Relaxed structures from a DFT study of the aqueous oxidation of the Si-H bond of Si(OH)3-H by HO2⁻; 3 further explicit waters, multistep oxidation

They can include metastable forms and fragments. Learned potentials proposed many of the starting structures.

The reactants' complex (11 H, 8 O and 1 Si atoms, charge -1, singlet), relaxed in B3LYP-D4 in a continuum of water:
20
pbc="F F F"
O 0.859 0.449 -1.33
Si -0.407 -0.143 -2.111
O -1.817 0.487 -1.474
O -0.534 -1.794 -2.076
H -0.409 0.159 -3.564
O 0.376 2.702 -0.173
O -0.929 2.403 0.376
O -0.101 -2.898 0.415
O 1.389 -0.676 0.945
O -0.197 0.909 2.475
H 0.609 1.83 -0.664
H -1.66 1.185 -0.8
H -0.441 -2.233 -1.195
H -0.704 1.894 1.208
H 0.472 -2.152 0.725
H -0.881 -2.872 0.99
H 2.346 -0.737 1.082
H 1.25 -0.235 0.035
H 0.326 1.401 3.126
H 0.453 0.321 2.009

The products' complex (11 H, 8 O and 1 Si atoms, charge -1, singlet), relaxed in B3LYP-D4 in a continuum of water:
20
pbc="F F F"
O 1.212 0.824 -1.788
Si 1.215 1.311 -0.2
O 2.535 2.315 -0.179
O 1.265 0.106 0.837
H -0.951 1.816 0.1
O -0.096 2.304 0.048
O 0.725 -2.279 -0.118
O -0.837 -0.265 2.368
O -0.946 -0.987 -1.81
O -2.286 0.55 0.152
H 0.476 0.213 -2.005
H 2.868 2.567 0.694
H 0.976 -1.382 0.278
H 0.29 -2.76 0.601
H -0.846 -1.211 2.576
H 0.002 -0.123 1.821
H -1.317 -1.511 -2.536
H -0.424 -1.619 -1.249
H -1.955 -0.032 -0.566
H -1.907 0.163 0.977

An intermediate (11 H, 8 O and 1 Si atoms, charge -1, singlet), relaxed in B3LYP-D4 in a continuum of water:
20
pbc="F F F"
O 0.429 -1.061 -1.171
Si -0.753 0.147 -1.074
O -1.773 -0.951 -0.144
O -0.478 1.237 0.203
H -1.881 0.468 -2.004
O 0.134 1.2 -2.256
O 1.596 1.195 -2.143
O 1.32 -2.183 1.226
O 1.622 2.907 0.009
O -1.193 -1.634 2.396
H 1.233 -0.704 -1.588
H -2.711 -0.724 -0.21
H -0.812 0.931 1.059
H 1.76 1.855 -1.423
H 1.046 -1.813 0.356
H 0.511 -2.075 1.77
H 2.293 2.68 0.67
H 0.833 2.35 0.236
H -1.468 -1.402 1.467
H -1.708 -2.422 2.624
